Relaxed structures: Eu on InGaAs2(110)

The contact is strained to fit the semiconductor's face, in one or more orientations, and the learned potential PET-MAD chose the terminations. DFT then relaxed each cell, with the semiconductor's middle held.

A periodic cell with two interfaces (As40Eu25Ga17In18), relaxed in r2SCAN:
100
Lattice="0 5.9201 0 -12.4624 0 0 -3.1951 -1.5214 39.0517" pbc="T T T"
Ga -12.462 0 1.038
Ga -8.308 0 1.038
Ga -4.154 0 1.038
As -10.385 1.363 1.038
As -6.231 1.363 1.038
As -2.077 1.363 1.038
In -10.385 2.96 3.116
In -6.231 2.96 3.116
In -2.077 2.96 3.116
As -12.462 4.557 3.116
As -8.308 4.557 3.116
As -4.154 4.557 3.116
Ga -12.462 0 5.193
Ga -8.308 0 5.193
Ga -4.154 0 5.193
As -10.385 1.363 5.193
As -6.231 1.363 5.193
As -2.077 1.363 5.193
As -4.058 4.476 7.11
In -6.21 3.016 7.217
As -12.451 4.526 7.287
As -8.317 4.557 7.279
In -1.996 2.801 7.433
In -10.405 2.863 7.42
Ga -4.147 -0.094 9.105
Ga -8.288 0.007 9.344
As -6.089 1.52 9.384
As -2.11 1.25 9.631
As -10.322 1.404 9.646
Ga -12.529 5.504 9.616
In -5.232 3.789 10.649
As -7.603 5.024 11.591
Eu -7.999 2.132 11.822
Eu -13.44 2.96 11.968
Eu -10.648 -0.358 12.109
Eu -4.174 0.446 12.161
As -1.131 -0.004 13.401
As -10.713 2.607 13.397
In -4.345 3.316 13.4
As -5.958 1.68 14.857
Ga -12.452 1.657 14.997
In -2.297 4.155 15.113
Eu -11.722 4.529 15.606
Eu -8.917 1.957 15.724
Eu -6.144 4.694 15.772
Eu -2.964 1.256 15.861
As -9.022 5.013 16.424
Eu -11.909 1.322 18.472
Eu -2.588 4.345 18.673
As -5.594 4.402 18.74
Eu -5.548 1.446 18.817
As -2.458 1.381 18.882
Eu -8.605 4.416 19.169
Eu -8.853 1.417 21.474
Eu -11.82 4.384 21.529
Eu -5.548 4.358 21.691
Eu -2.46 1.458 21.857
Eu -2.521 4.561 24.199
As -8.627 1.262 24.346
Eu -5.541 1.223 24.352
As -11.882 4.186 24.498
Eu -8.818 4.233 24.596
Eu -11.813 1.198 24.706
As -2.664 1.577 25.42
Eu -13.351 3.431 26.986
Eu -8.481 1.417 27.219
Eu -4.796 3.543 27.278
As -7.702 4.426 27.598
As -11.53 1.273 28
Eu -2.379 0.414 28.552
Eu -10.401 4.497 28.931
In -5.694 0.72 29.027
As -2.738 3.318 29.514
Ga -7.283 2.946 29.641
In -9.611 1.724 30.285
In -12.721 2.402 30.31
As -5.271 -0.073 31.621
As -13.564 0.07 31.603
Ga -7.184 4.256 31.711
Ga -3.21 4.429 31.727
As -9.446 -0.37 31.8
Ga -11.672 4.42 31.903
In -13.581 1.439 33.859
In -9.426 1.439 33.859
In -5.272 1.439 33.859
As -11.503 3.036 33.859
As -7.349 3.036 33.859
As -3.195 3.036 33.859
As -13.581 -0.159 35.936
As -9.426 -0.159 35.936
As -5.272 -0.159 35.936
Ga -11.503 4.399 35.936
Ga -7.349 4.399 35.936
Ga -3.195 4.399 35.936
In -13.581 1.439 38.013
In -9.426 1.439 38.013
In -5.272 1.439 38.013
As -11.503 3.036 38.013
As -7.349 3.036 38.013
As -3.195 3.036 38.013

A periodic cell with two interfaces (As27Eu21Ga12In11), relaxed in r2SCAN:
71
Lattice="4.1541 5.9201 0 -4.1541 5.9201 0 -1.1105 -6.2363 43.0015" pbc="T T T"
Ga 0 0 1.038
Ga 0 5.92 1.038
As -2.077 7.283 1.038
As 2.077 7.283 1.038
In -2.077 2.96 3.116
In 2.077 2.96 3.116
As 0 4.557 3.116
As 0 10.478 3.116
Ga 0 0 5.193
Ga 0 5.92 5.193
As -2.077 7.283 5.193
As 2.077 7.283 5.193
In 2.136 2.876 7.316
In -2.148 2.965 7.343
As -4.182 4.707 7.309
As 0.029 4.531 7.413
Eu 2.155 6.067 9.201
Ga -2.103 6.9 9.277
In -3.592 3.484 9.876
Ga -0.804 4.484 10.04
As 0.161 1.974 10.537
As 0.347 5.906 11.873
Eu 2.235 3.429 12.37
Eu -2.832 5.841 12.395
Eu -1.874 2.265 12.655
As -3.78 3.708 14.473
As 0.47 2.344 14.607
Eu 0.249 5.55 14.884
Eu 0.148 0.02 16.395
Eu 2.624 2.722 16.699
Eu -1.783 2.978 16.668
Eu 0.811 5.902 18.719
Eu -3.632 4.288 20.043
Eu -0.127 2.373 20.272
Eu -0.909 6.699 22.078
Eu 1.978 4.49 22.938
Eu 0.348 1.058 23.822
Eu -2.73 2.973 23.812
As 2.758 2.353 24.924
As -1.674 1.116 25.937
Eu -0.221 5.602 25.937
Eu -0.248 -1.363 26.737
Eu 1.155 1.824 27.545
As -1.581 5.063 28.638
Eu -2.596 2.16 28.749
As -1.211 -2.52 29.272
Ga 0.011 -0.297 29.632
Eu 0.645 4.307 30.958
Eu 2.578 0.978 31.296
As -2.719 1.227 31.501
Ga -0.524 0.194 32.033
As -1.174 4.449 33.527
As -1.244 -1.74 33.578
In 0.613 2.42 33.623
In -3.179 2.749 33.63
Ga -1.184 -0.384 35.705
As -3.199 1.078 35.699
Ga -1.108 5.6 35.699
As 0.91 0.993 35.794
As -1.111 -1.679 37.809
In -3.188 2.644 37.809
In 0.967 2.644 37.809
As -1.111 4.241 37.809
Ga -1.111 -0.316 39.886
As -3.188 1.047 39.886
As 0.967 1.047 39.886
Ga -1.11 5.604 39.886
As -1.111 -1.679 41.963
In -3.188 2.644 41.963
In 0.967 2.644 41.963
As -1.111 4.241 41.963
